Relaxed point defects in Sr2Al6O11 (Pnnm)

Each is one defect in a periodic cell, named by the atoms that it adds and removes. Nearby atoms may have rearranged, and its site needn't be the most stable one. Unless it was free, the lattice is the bulk crystal's, which may come from another functional.

One interstitial Na atom (Al96NaO176Sr32, charge +1), relaxed in r2SCAN:
305
Lattice="-9.7653 0 8.404 9.7653 0 8.404 0 21.9361 0" pbc="T T T"
Al 0 10.957 0
O -0.867 9.9 1.333
O 0.863 12.009 1.331
O -0.739 1.061 1.371
O 0.728 20.865 1.371
Al 0.578 6.288 1.72
Al -0.585 15.661 1.727
O -0.129 4.739 2.176
O 0.115 17.201 2.215
Al -1.871 4.681 2.419
Al 1.853 17.241 2.478
O -0.009 7.592 2.712
Al 0.044 9.337 2.703
Al -0.042 12.595 2.696
O 0.013 14.332 2.671
O -3.176 9.891 2.838
O 1.711 9.894 2.833
O -1.706 12.024 2.829
O 3.175 12.03 2.831
Al -0.012 21.922 2.801
O 1.563 1.039 2.876
O -3.315 1.057 2.871
O -1.588 20.883 2.874
O 3.302 20.882 2.868
Sr -4.361 3.028 4.145
O -2.176 4.381 4.12
Al -2.448 0.011 4.206
O -0.838 0.986 4.202
O 4.034 0.98 4.203
Sr 0.591 3.016 4.16
O 2.729 4.5 4.219
Sr -2.255 7.606 4.183
Sr 2.623 7.583 4.212
O -0.845 9.748 4.208
O 4.036 9.741 4.199
Al -2.445 10.977 4.201
Al 2.439 10.971 4.201
O -4.039 12.187 4.202
O 0.845 12.184 4.201
Sr -2.636 14.37 4.203
Sr 2.249 14.37 4.2
O -2.754 17.469 4.203
O 2.136 17.469 4.203
Sr -0.587 18.886 4.206
Sr 4.306 18.884 4.202
O 0.824 20.945 4.205
O -4.053 20.962 4.212
Al 2.433 21.919 4.204
O 1.571 1.048 5.53
O -3.319 1.087 5.536
O -1.587 20.897 5.537
O 3.301 20.877 5.534
Al -4.889 0.006 5.607
Al -0.008 0.001 5.607
O -3.171 9.913 5.581
O 1.707 9.897 5.574
O 3.178 12.028 5.57
O -1.707 12.052 5.565
Al 4.88 21.925 5.605
O -4.878 7.604 5.746
O 4.844 7.598 5.733
Al -4.836 9.349 5.708
Al 4.919 9.341 5.706
Al 0.037 9.357 5.718
Al -4.93 12.611 5.701
Al -0.039 12.615 5.701
Al 4.841 12.6 5.707
O -4.877 14.348 5.719
O 4.894 14.337 5.73
O 0.013 14.351 5.718
Al -1.845 4.634 5.794
O -0.064 7.62 5.816
Al -6.76 4.697 5.915
Al -3.029 17.246 5.929
Al 1.856 17.243 5.928
Al 6.739 17.239 5.927
Al 2.993 4.705 5.953
O -0.118 4.703 6.088
O -5.022 4.715 6.189
O 4.735 4.743 6.212
O -4.768 17.207 6.195
O 0.116 17.209 6.194
O 5 17.203 6.192
O -7.444 6.237 6.424
O -2.554 6.155 6.366
O 7.193 6.237 6.417
O -7.212 15.701 6.413
O -2.324 15.707 6.417
O 2.559 15.703 6.413
O 7.441 15.698 6.41
O 2.267 6.227 6.477
Al -4.298 6.248 6.645
Al 0.52 6.235 6.681
Al 5.454 6.278 6.683
Al -5.473 15.667 6.677
Al -0.583 15.668 6.678
Al 4.299 15.663 6.678
Al -7.306 1.608 6.894
Al 2.491 1.607 6.892
Al 7.358 1.616 6.907
Al -2.405 1.653 6.906
O -7.335 3.355 6.865
O -2.418 3.408 6.9
O 2.425 3.351 6.881
O 7.304 3.358 6.932
O -7.313 18.562 6.879
O -2.436 18.575 6.876
O 2.451 18.565 6.882
O 7.34 18.56 6.878
Al -7.372 20.298 6.9
Al -2.49 20.313 6.901
Al 2.392 20.301 6.902
Al 7.279 20.296 6.899
O -5.635 1.069 7.041
O -0.738 1.08 7.039
O 4.155 1.059 7.032
Al -7.324 10.967 7
Al -2.446 11.02 6.996
Al 2.442 10.977 7
Al 7.325 10.964 7.001
O -4.151 20.887 7.035
O 0.727 20.873 7.034
O 5.612 20.857 7.029
O -5.741 9.917 7.078
O 4.016 9.918 7.074
O -0.865 9.965 7.076
O -4.024 12.045 7.072
O 0.873 12.042 7.069
O 5.75 12.017 7.071
O -8.182 1.217 8.404
O 1.61 1.202 8.404
O 6.472 1.189 8.404
O -3.308 1.26 8.404
Sr -4.905 3.295 8.405
Sr 0.304 3.333 8.404
Sr -9.606 3.363 8.404
Sr 5.068 3.369 8.404
Na -2.218 5.124 8.404
O 0.065 6.265 8.404
O -4.437 6.424 8.404
O 5.186 6.524 8.404
O -9.462 6.554 8.404
Sr -6.733 7.943 8.405
Sr 7.881 7.932 8.405
Sr 3.056 7.956 8.405
Sr -1.824 8.099 8.407
O -8.152 9.972 8.404
O -3.27 10.025 8.404
O 1.597 9.993 8.404
O 6.486 9.981 8.404
Al -4.885 10.992 8.404
Al 0.006 11.02 8.404
Al 4.884 10.976 8.404
O 8.16 11.941 8.404
O -6.496 11.952 8.404
O -1.608 11.995 8.404
O 3.275 11.955 8.404
Sr -7.909 14.015 8.404
Sr -3.023 14.05 8.404
Sr 1.877 14.034 8.404
Sr 6.749 14.015 8.404
O -5.195 15.443 8.404
O -0.305 15.441 8.404
O 4.574 15.434 8.404
O 9.455 15.437 8.404
Sr -5.082 18.533 8.404
Sr -0.2 18.54 8.404
Sr 4.682 18.536 8.404
Sr 9.567 18.53 8.404
O -6.485 20.716 8.404
O -1.604 20.727 8.404
O 3.281 20.717 8.404
O 8.165 20.712 8.404
Al -4.897 21.924 8.404
Al -0.013 21.929 8.404
Al 4.883 21.92 8.404
Al 9.751 21.921 8.404
O -5.741 9.917 9.731
O 4.016 9.918 9.735
O -0.865 9.967 9.733
O -4.024 12.046 9.736
O 0.873 12.042 9.74
O 5.75 12.018 9.738
O -5.635 1.069 9.768
O -0.738 1.081 9.769
O 4.155 1.06 9.776
Al -7.324 10.967 9.808
Al -2.446 11.02 9.813
Al 2.442 10.977 9.809
Al 7.325 10.964 9.807
O -4.151 20.887 9.774
O 0.727 20.873 9.775
O 5.611 20.857 9.779
Al -7.306 1.608 9.915
Al 2.491 1.607 9.916
Al 7.358 1.616 9.902
Al -2.405 1.653 9.903
O -7.336 3.355 9.944
O -2.42 3.408 9.909
O 2.424 3.351 9.928
O 7.303 3.358 9.878
O -7.313 18.562 9.929
O -2.436 18.575 9.932
O 2.45 18.565 9.927
O 7.34 18.56 9.93
Al -7.372 20.298 9.909
Al -2.49 20.313 9.908
Al 2.392 20.301 9.907
Al 7.278 20.296 9.909
Al 0.519 6.235 10.127
Al 5.453 6.278 10.126
Al -5.473 15.667 10.131
Al -0.583 15.668 10.13
Al 4.299 15.663 10.13
Al -4.299 6.248 10.163
O 2.266 6.227 10.333
O -7.445 6.237 10.385
O -2.554 6.155 10.443
O 7.192 6.236 10.393
O -7.212 15.701 10.395
O -2.324 15.708 10.391
O 2.559 15.703 10.396
O 7.441 15.698 10.398
O -5.023 4.715 10.619
O 4.734 4.744 10.597
O -4.768 17.207 10.614
O 0.116 17.209 10.615
O 5 17.203 10.616
O -0.119 4.703 10.72
Al -6.761 4.697 10.894
Al 2.993 4.705 10.856
Al -3.029 17.246 10.879
Al 1.856 17.243 10.88
Al 6.739 17.239 10.881
Al -1.846 4.634 11.015
O -0.067 7.62 10.99
O -4.879 7.604 11.062
O 4.843 7.599 11.075
Al -4.837 9.349 11.1
Al 4.919 9.341 11.103
Al 0.037 9.357 11.091
Al -4.93 12.611 11.108
Al -0.039 12.615 11.108
Al 4.841 12.6 11.101
O -4.878 14.348 11.09
O 4.893 14.337 11.078
O 0.012 14.351 11.091
Al -4.889 0.005 11.202
Al -0.008 0.001 11.202
O -3.171 9.913 11.227
O 1.707 9.897 11.235
O 3.178 12.028 11.239
O -1.708 12.053 11.244
Al 4.88 21.925 11.203
O 1.571 1.049 11.279
O -3.319 1.086 11.272
O -1.587 20.897 11.272
O 3.301 20.877 11.275
Al -2.448 0.011 12.602
O -0.838 0.986 12.607
O 4.035 0.98 12.606
Sr 0.591 3.016 12.649
O 2.729 4.5 12.59
Sr -2.255 7.606 12.626
Sr 2.624 7.583 12.598
O -0.845 9.748 12.601
O 4.036 9.741 12.61
Al -2.445 10.977 12.607
Al 2.439 10.971 12.608
O -4.039 12.187 12.606
O 0.845 12.184 12.607
Sr -2.636 14.37 12.606
Sr 2.249 14.37 12.608
O -2.754 17.469 12.605
O 2.136 17.47 12.606
Sr -0.586 18.886 12.602
Sr 4.306 18.884 12.607
O 0.824 20.945 12.603
O -4.053 20.962 12.597
Al 2.433 21.919 12.605
Sr -4.362 3.028 12.663
O -2.177 4.381 12.689
O 1.563 1.039 13.933
O -3.315 1.057 13.938
O -1.588 20.883 13.935
O 3.302 20.882 13.941
O -3.176 9.891 13.97
O 1.711 9.894 13.975
O -1.706 12.024 13.979
O 3.175 12.03 13.977
Al -0.012 21.922 14.008
O -0.008 7.592 14.096
Al 0.045 9.337 14.106
Al -0.042 12.595 14.113
O 0.013 14.332 14.138
Al 1.853 17.241 14.33
Al -1.871 4.681 14.391
O -0.129 4.739 14.632
O 0.115 17.201 14.593
Al 0.578 6.288 15.089
Al -0.585 15.661 15.082
O -0.739 1.061 15.437
O 0.728 20.865 15.437
O -0.867 9.899 15.476
O 0.863 12.009 15.477

One interstitial Be atom (Al48BeO88Sr16, charge +2), loosely relaxed in r2SCAN:
153
Lattice="-4.8827 0 8.404 4.8827 0 8.404 0 21.9361 0" pbc="T T T"
O -0.725 1.067 1.364
O 0.726 20.849 1.363
Al 0.589 6.449 1.648
Al -0.582 15.636 1.698
O -0.221 4.931 1.862
O 0.132 17.17 2.165
Al -0.016 12.609 2.739
O -0.079 14.334 2.748
Al 0.063 9.339 2.767
Al 0 21.914 2.798
O 1.573 1.017 2.878
O 0.134 7.603 2.855
O -1.575 20.878 2.866
O -0.832 0.976 4.202
Sr 0.652 2.963 4.25
O -2.121 4.627 4.177
O -0.855 9.74 4.222
Al -2.423 10.962 4.178
O 0.893 12.187 4.224
Sr 2.247 14.459 4.24
O 2.141 17.374 4.209
Sr -0.602 18.883 4.182
O 0.83 20.92 4.201
Sr -2.247 7.514 4.263
O 1.578 1.025 5.525
O -1.683 12.054 5.536
O -1.577 20.864 5.529
O 1.716 9.838 5.588
O -3.18 9.957 5.566
O 3.259 11.876 5.627
Al -0.003 21.908 5.6
Al 0.022 9.328 5.726
Al -0.019 12.618 5.706
O 0.064 14.344 5.755
Al -1.913 4.683 5.935
O -0.169 7.606 5.868
Al -3.034 17.223 5.922
Al 1.857 17.243 5.948
Al 3.006 4.754 5.959
O -0.173 4.673 6.187
O 0.116 17.211 6.201
O 2.229 6.29 6.362
O -2.322 15.674 6.397
O 2.545 15.709 6.484
O -2.577 6.205 6.562
Al 0.498 6.209 6.642
Al -0.578 15.674 6.669
O -2.564 3.329 6.784
O 2.384 3.361 6.786
Al -2.411 1.591 6.879
Al 2.489 1.615 6.881
Al -2.422 11.011 6.948
O -2.436 18.549 6.863
O 2.46 18.574 6.871
Al -2.492 20.289 6.891
Al 2.395 20.311 6.893
O -0.731 1.074 7.026
Al 2.414 10.92 6.999
O 0.729 20.869 7.034
O -0.882 9.95 7.074
O 0.874 11.998 7.068
O -4 12.074 7.051
O 4.164 9.703 7.168
O -3.272 1.185 8.397
O 1.61 1.235 8.396
Sr -4.694 3.275 8.398
Sr 0.19 3.325 8.397
O 0.338 6.415 8.394
O -4.544 7.311 8.394
Sr 2.572 7.76 8.392
Sr -1.672 7.91 8.391
Be -4.678 8.986 8.392
O -3.36 9.944 8.393
O 1.596 9.946 8.394
Al -0.019 10.992 8.394
Al -4.852 11.224 8.397
O -1.653 11.938 8.396
O 3.262 11.874 8.396
Sr -2.893 14.116 8.399
Sr 1.845 14.054 8.404
O 4.613 15.296 8.394
O -0.35 15.392 8.394
Sr -0.187 18.574 8.392
Sr 4.686 18.568 8.393
O -1.606 20.708 8.397
O 3.28 20.727 8.396
Al -0.009 21.928 8.397
Al 4.879 21.915 8.397
O 4.166 9.709 9.621
O -0.883 9.949 9.715
O 0.874 11.993 9.723
O -3.998 12.072 9.742
O -0.73 1.074 9.767
Al 2.414 10.919 9.792
Al -2.42 11.012 9.844
O 0.73 20.867 9.76
Al -2.41 1.592 9.914
Al 2.49 1.615 9.911
O 2.48 18.577 9.942
Al -2.489 20.291 9.903
Al 2.398 20.313 9.901
O -2.558 3.33 10
O 2.393 3.362 9.997
O -2.412 18.552 9.951
Al 0.503 6.21 10.145
Al -0.568 15.674 10.121
O -2.574 6.208 10.228
O 2.557 15.709 10.317
O 2.234 6.29 10.421
O -2.308 15.673 10.405
O -0.17 4.675 10.6
O 0.128 17.211 10.586
Al 3.009 4.754 10.83
Al -1.91 4.683 10.853
O -0.161 7.606 10.924
Al -3.023 17.222 10.875
Al 1.866 17.242 10.85
O 0.085 14.341 11.021
Al 0.025 9.328 11.062
Al -0.015 12.617 11.085
O 1.718 9.839 11.203
O -3.178 9.956 11.225
O 3.258 11.882 11.164
Al -0.002 21.911 11.195
O 1.578 1.029 11.268
O -1.681 12.056 11.254
O -1.576 20.871 11.264
Sr 0.65 2.964 12.546
Sr -2.243 7.514 12.523
O -0.833 0.976 12.596
O -2.117 4.623 12.61
O -0.856 9.739 12.565
Al -2.423 10.962 12.613
O 0.893 12.188 12.57
Sr 2.256 14.457 12.562
O 2.141 17.374 12.591
Sr -0.601 18.883 12.593
O 0.83 20.921 12.591
Al -2.441 21.903 12.598
Al 2.442 21.903 12.599
O 1.573 1.014 13.916
O 0.134 7.602 13.933
O -1.575 20.87 13.928
Al 0.061 9.339 14.021
O -0.095 14.334 14.034
Al -0.001 21.911 13.997
Al -0.018 12.609 14.054
O 0.117 17.17 14.62
O -0.226 4.931 14.932
Al 0.587 6.448 15.141
Al -0.591 15.634 15.091
O -0.726 1.067 15.429
O 0.725 20.851 15.43

One interstitial Be atom (Al48BeO88Sr16), loosely relaxed in r2SCAN:
153
Lattice="-4.8827 0 8.404 4.8827 0 8.404 0 21.9361 0" pbc="T T T"
O -0.678 1.104 1.332
Al 0.649 6.25 1.693
Al -0.563 15.653 1.728
O -0.132 4.723 2.134
O 0.128 17.184 2.261
O 0.016 7.584 2.63
Al 0.047 9.325 2.695
Al -0.045 12.584 2.69
O 0.024 14.327 2.67
Al 0.053 0.045 2.75
O -1.514 20.911 2.826
Al -2.395 -0.002 4.148
O -0.763 1.02 4.145
O -2.031 4.599 4.185
Sr -2.29 7.592 4.189
O -0.849 9.725 4.202
Al 2.438 10.969 4.202
O 0.838 12.179 4.194
Sr 2.248 14.318 4.183
O 2.213 17.571 4.169
Sr -0.615 18.874 4.166
O 0.852 20.933 4.15
Sr 0.377 3.326 4.289
O 2.314 5.059 4.272
O 1.763 1.106 5.361
Al 0.049 0.052 5.536
O -1.512 20.912 5.478
O -3.194 9.912 5.569
O 1.692 9.924 5.577
O -1.715 12.036 5.567
O 3.159 12.069 5.576
Al 0.038 9.324 5.716
Al -0.042 12.573 5.701
O 0.042 14.314 5.721
O -0.013 7.586 5.774
Al -1.893 4.775 5.939
Al 2.939 4.762 5.903
Al -2.996 17.222 5.903
Al 1.875 17.26 5.879
O 0.13 17.177 6.083
O -0.181 4.758 6.32
O -2.633 6.283 6.396
O -2.3 15.689 6.377
O 2.587 15.728 6.364
O -2.587 3.354 6.648
Al -0.561 15.652 6.631
O 2.318 6.249 6.667
Al -2.378 1.642 6.828
Al 0.573 6.296 6.784
O -2.325 18.574 6.755
Al -2.418 20.306 6.832
Al 2.523 1.672 6.859
O 2.414 3.401 6.886
Al 2.445 20.284 6.906
O 0.828 20.98 6.941
O -0.682 1.121 6.957
Al -2.45 10.963 7
Al 2.431 10.97 7.006
O 2.35 18.551 6.952
O -0.876 9.919 7.071
O 4.006 9.943 7.081
O -4.022 12.035 7.069
O 0.857 12.026 7.081
Al 0.064 0.032 8.336
O -3.241 1.231 8.345
Sr -4.626 3.491 8.316
Sr -0.143 18.497 8.309
O -1.52 20.699 8.328
Al -4.822 0.024 8.363
O 1.643 1.239 8.364
O -4.598 6.472 8.378
Sr -1.919 7.899 8.415
O -3.288 9.993 8.402
O 1.602 9.991 8.411
Al -0.009 10.963 8.404
Al 4.875 10.978 8.404
O -1.612 11.962 8.399
O 3.268 11.972 8.411
Sr -3.023 13.989 8.381
Sr 1.852 13.989 8.378
O -0.286 15.493 8.364
O 4.604 15.491 8.401
Sr 4.749 18.506 8.438
O 3.36 20.697 8.381
Sr 0.219 3.512 8.523
O 0.181 6.466 8.494
Sr 3.022 7.922 8.463
O -2.357 3.449 9.648
O -0.701 1.007 9.728
O -0.875 9.927 9.737
O -4.018 12.041 9.72
O 0.859 12.036 9.729
O 0.8 20.845 9.69
Al -2.325 1.714 9.828
O 4.017 9.938 9.75
Al -2.449 10.974 9.802
Al 2.433 10.975 9.808
O -2.524 18.544 9.779
Al -2.436 20.284 9.807
O -4.07 20.942 9.75
Al 2.519 1.648 9.879
Al 2.465 20.301 9.878
O 2.384 3.374 10.002
O 2.549 18.568 9.971
Al -0.574 15.676 10.093
Al 0.483 6.281 10.22
O -2.505 6.156 10.301
O 2.255 6.265 10.384
O -2.304 15.723 10.392
O 2.577 15.687 10.371
O 0.146 17.229 10.54
O -0.136 4.742 10.807
Al 3.018 4.761 10.836
Al 1.883 17.223 10.839
Al -3.008 17.262 10.864
Al -1.912 4.543 11.043
O 0.027 14.358 11.046
Al 0.021 9.369 11.119
Al -0.05 12.612 11.091
Al 0.063 21.871 11.115
O 1.606 1.016 11.227
O -0.022 7.641 11.157
O -3.183 9.922 11.228
O 1.696 9.922 11.235
O 3.166 12.047 11.243
O -1.721 12.067 11.231
O -1.499 20.729 11.211
O -3.109 1.049 11.276
Be -2.079 1.914 12.418
O -0.853 0.86 12.549
O 0.877 20.919 12.549
Sr 0.723 3.087 12.616
Sr -2.285 7.542 12.59
O -0.859 9.817 12.61
Al 2.436 10.964 12.606
O 0.835 12.212 12.599
Sr 2.261 14.317 12.582
O 2.084 17.458 12.573
Sr -0.412 18.787 12.57
Al -2.38 21.611 12.553
O 1.604 0.992 13.886
O -1.508 20.738 13.904
Al 0.058 21.866 13.986
O -0.079 7.641 14.127
Al 0.009 9.368 14.107
Al -0.049 12.609 14.108
O 0.038 14.354 14.139
O -0.184 4.777 14.499
O 0.151 17.229 14.618
Al 0.504 6.305 15.045
Al -0.567 15.679 15.076
O -0.715 1.013 15.367
O 0.794 20.843 15.412

One interstitial Be atom (Al48BeO88Sr16, charge +1, atomic moments summing to 0.4 μB), loosely relaxed in r2SCAN:
153
Lattice="-4.8827 0 8.404 4.8827 0 8.404 0 21.9361 0" pbc="T T T"
O -0.743 1.056 1.368
O 0.716 20.844 1.365
Al 0.552 6.339 1.563
Al -0.585 15.635 1.699
O -0.134 4.813 2.211
O 0.125 17.17 2.168
Al 0.063 9.297 2.749
Al -0.016 12.613 2.744
O 0.097 7.564 2.77
O -0.095 14.343 2.767
Al -0.012 21.924 2.796
O 1.563 1.025 2.871
O -1.584 20.872 2.871
O -0.843 0.975 4.199
Sr 0.585 3.024 4.209
O -2.195 4.571 4.228
O -0.847 9.723 4.215
Al -2.416 10.945 4.179
O 0.898 12.195 4.223
Sr 2.265 14.437 4.244
O 2.142 17.382 4.208
Sr -0.605 18.905 4.19
O 0.822 20.93 4.2
Al 2.431 21.922 4.195
Sr -2.25 7.462 4.293
O 1.567 1.035 5.528
O -1.674 12.05 5.533
O -1.585 20.867 5.526
O 1.723 9.849 5.587
O -3.187 9.96 5.573
O 3.253 11.903 5.614
Al -0.01 21.925 5.599
Al 0.033 9.318 5.723
Al -0.01 12.607 5.711
O 0.075 14.336 5.775
Al 3.023 4.718 5.893
O -0.127 7.597 5.853
Al -3.03 17.224 5.913
Al 1.862 17.244 5.945
Al -1.938 4.68 5.973
O -0.186 4.678 6.188
O 0.122 17.212 6.201
O 2.257 6.253 6.346
O -2.315 15.675 6.382
O 2.55 15.712 6.484
O -2.58 6.216 6.565
Al 0.525 6.197 6.642
Al -0.574 15.676 6.666
O 2.404 3.375 6.806
O -2.427 18.549 6.849
Al -2.421 1.589 6.892
Al 2.479 1.633 6.882
O -2.518 3.32 6.858
O 2.466 18.577 6.863
Al -2.497 20.293 6.889
Al 2.393 20.318 6.891
O -0.745 1.054 7.029
Al 2.438 10.918 6.999
Al -2.414 11.017 6.952
O -3.982 12.124 7.046
O 0.723 20.861 7.032
O -0.875 9.946 7.071
O 0.886 11.992 7.07
O -3.295 1.168 8.397
O 1.595 1.235 8.397
Sr 0.156 3.34 8.397
Sr -4.698 3.381 8.397
O 0.364 6.413 8.396
O -4.469 7.481 8.396
Sr 2.639 7.712 8.396
Sr -1.723 7.869 8.395
Be -4.659 9.063 8.396
O 1.622 9.945 8.395
O -3.345 10.026 8.395
Al -0.003 10.975 8.395
Al -4.844 11.28 8.394
O 3.264 11.917 8.395
O -1.624 11.954 8.395
Sr 1.83 14.04 8.396
Sr -2.88 14.115 8.396
O 4.621 15.304 8.395
O -0.359 15.41 8.395
Sr -0.188 18.588 8.395
Sr 4.685 18.585 8.394
O -1.613 20.696 8.396
O 3.274 20.724 8.396
Al -0.009 21.931 8.397
Al 4.873 21.93 8.397
O 4.17 9.784 9.629
O -0.875 9.945 9.72
O 0.887 11.991 9.72
O -3.983 12.123 9.743
O -0.745 1.054 9.764
Al 2.439 10.917 9.791
Al -2.415 11.017 9.837
O 0.723 20.86 9.761
Al -2.421 1.59 9.902
Al 2.479 1.633 9.911
O -2.514 3.321 9.931
O -2.424 18.55 9.946
O 2.467 18.578 9.93
Al -2.497 20.293 9.904
Al 2.393 20.318 9.902
O 2.405 3.375 9.984
Al -0.572 15.676 10.124
O -2.577 6.215 10.226
Al 0.526 6.198 10.151
O 2.551 15.712 10.308
O 2.259 6.253 10.446
O -2.313 15.673 10.41
O -0.184 4.679 10.606
O 0.123 17.212 10.59
Al -1.937 4.679 10.82
Al 1.862 17.244 10.847
Al 3.024 4.718 10.899
O -0.126 7.596 10.939
Al -3.029 17.222 10.878
O 0.078 14.336 11.012
Al 0.033 9.318 11.068
Al -0.009 12.607 11.079
O 1.723 9.848 11.203
O -3.186 9.961 11.217
O 3.253 11.901 11.176
Al -0.011 21.925 11.194
O 1.567 1.035 11.265
O -1.674 12.051 11.256
O -1.585 20.869 11.267
Sr -2.25 7.462 12.499
Sr 2.265 14.437 12.548
O -0.843 0.975 12.595
Sr 0.587 3.024 12.587
O -2.197 4.571 12.564
O -0.847 9.724 12.575
Al -2.417 10.947 12.611
O 0.898 12.195 12.567
O 2.143 17.383 12.583
Sr -0.606 18.904 12.598
O 0.822 20.93 12.592
Al 2.431 21.922 12.599
O 1.563 1.023 13.923
O -1.584 20.871 13.922
O 0.093 7.564 14.023
Al 0.062 9.297 14.042
Al -0.016 12.615 14.045
O -0.097 14.344 14.022
Al -0.012 21.923 13.998
O -0.135 4.814 14.581
O 0.124 17.171 14.621
Al -0.586 15.636 15.091
Al 0.55 6.34 15.229
O -0.743 1.056 15.425
O 0.716 20.844 15.429
O -0.713 9.786 15.566

One interstitial Mg atom (Al48MgO88Sr16, charge +2), loosely relaxed in r2SCAN:
153
Lattice="-4.8827 0 8.404 4.8827 0 8.404 0 21.9361 0" pbc="T T T"
O -0.733 1.07 1.365
O 0.751 20.897 1.372
Al 0.555 6.223 1.731
Al -0.574 15.661 1.734
O -0.182 4.716 2.226
O 0.136 17.201 2.206
O 0.123 7.566 2.729
Al 0.099 9.335 2.707
Al -0.022 12.597 2.708
O 0.018 14.331 2.684
Al 0.004 0 2.793
O 1.587 1.118 2.852
O -1.582 20.904 2.864
Al -2.439 0.007 4.21
O -0.843 1 4.194
Sr 0.541 2.985 4.163
O -2.274 4.524 4.153
Sr -2.253 7.651 4.212
O -0.804 9.694 4.211
Al -2.426 10.977 4.205
O 0.872 12.166 4.208
Sr 2.267 14.388 4.192
O 2.15 17.469 4.196
Sr -0.56 18.876 4.197
O 0.837 20.977 4.182
O 1.556 1.075 5.507
O -1.576 20.908 5.537
O 1.737 9.841 5.569
O -3.121 9.889 5.58
O -1.68 12.042 5.561
O 3.213 11.979 5.579
Al -0.001 21.933 5.597
Al 0.053 9.351 5.743
Al -0.012 12.611 5.708
O 0.035 14.344 5.723
Al -1.828 4.638 5.806
Al -3.005 17.243 5.935
Al 1.87 17.238 5.921
O -0.099 4.689 5.991
Al 2.946 4.703 5.973
O -0.144 7.612 5.952
O 0.131 17.21 6.189
O -2.302 15.704 6.427
O 2.573 15.699 6.405
O -2.546 6.045 6.641
O 2.241 6.225 6.551
Al 0.486 6.184 6.701
Al -0.558 15.664 6.681
Al -2.384 1.65 6.934
Al 2.476 1.568 6.877
O 2.446 3.329 6.912
O -2.422 18.576 6.884
O 2.477 18.562 6.867
Al -2.474 20.308 6.901
Al 2.404 20.292 6.899
O -0.717 1.094 7.043
O -2.326 3.451 7.017
Al -2.412 11.031 7.002
Al 2.476 10.954 7.003
O 0.74 20.878 7.021
O 4.058 9.861 7.075
O -0.831 9.996 7.084
O -4.001 12.017 7.068
O 0.916 12.028 7.064
O 1.623 1.171 8.403
O -3.309 1.291 8.406
Sr 0.327 3.242 8.403
Sr 4.729 3.239 8.403
Mg -2.218 5.027 8.402
O -0.122 5.987 8.405
O -4.591 6.378 8.4
Sr 3.07 7.984 8.408
Sr -1.738 8.158 8.414
O -3.232 10.012 8.408
O 1.62 9.966 8.408
Al -4.848 10.969 8.407
Al 0.038 11.046 8.406
O 3.308 11.915 8.406
O -1.582 12.017 8.406
Sr 1.915 14.039 8.403
Sr -3.011 14.06 8.404
O -0.266 15.45 8.408
O 4.569 15.431 8.405
Sr -0.202 18.502 8.409
Sr 4.686 18.504 8.402
O -1.589 20.738 8.405
O 3.295 20.712 8.404
Al -0.007 21.901 8.404
Al 4.874 21.904 8.405
O 4.057 9.864 9.739
O -0.831 10.001 9.731
O -4.001 12.02 9.744
O 0.917 12.032 9.748
O -0.718 1.092 9.765
O -2.335 3.447 9.809
Al -2.412 11.034 9.812
Al 2.477 10.957 9.81
O 0.741 20.879 9.787
Al -2.384 1.65 9.88
Al 2.475 1.57 9.927
O 2.449 3.332 9.884
O -2.414 18.575 9.93
O 2.467 18.56 9.933
Al -2.474 20.308 9.909
Al 2.404 20.291 9.909
Al 0.481 6.184 10.112
Al -0.559 15.665 10.134
O -2.548 6.047 10.152
O 2.236 6.226 10.28
O -2.304 15.703 10.383
O 2.571 15.7 10.406
O 0.129 17.21 10.63
O -0.104 4.693 10.826
Al 2.947 4.699 10.835
O -0.153 7.616 10.851
Al -3.007 17.242 10.874
Al 1.869 17.239 10.89
Al -1.835 4.645 11.003
Al 0.052 9.352 11.071
Al -0.012 12.612 11.105
O 0.03 14.345 11.095
O 1.737 9.841 11.245
O -3.121 9.89 11.233
O 3.212 11.98 11.234
Al 0 21.933 11.21
O 1.558 1.075 11.3
O -1.68 12.044 11.253
O -1.575 20.908 11.273
Al -2.44 0.006 12.598
O -0.844 1.002 12.614
Sr 0.541 2.984 12.636
Sr -2.258 7.646 12.613
O -0.805 9.694 12.602
Al -2.425 10.976 12.608
O 0.872 12.164 12.604
Sr 2.266 14.389 12.618
O 2.159 17.472 12.614
Sr -0.568 18.877 12.617
O 0.837 20.979 12.627
O -2.292 4.562 12.655
O -1.583 20.909 13.945
Al 0.004 0.002 14.015
O 1.589 1.124 13.958
O 0.121 7.564 14.074
Al 0.097 9.334 14.105
Al -0.022 12.594 14.105
O 0.022 14.328 14.131
O -0.182 4.713 14.577
O 0.137 17.198 14.599
Al 0.556 6.222 15.07
Al -0.572 15.66 15.076
O -0.731 1.071 15.443
O 0.752 20.901 15.435
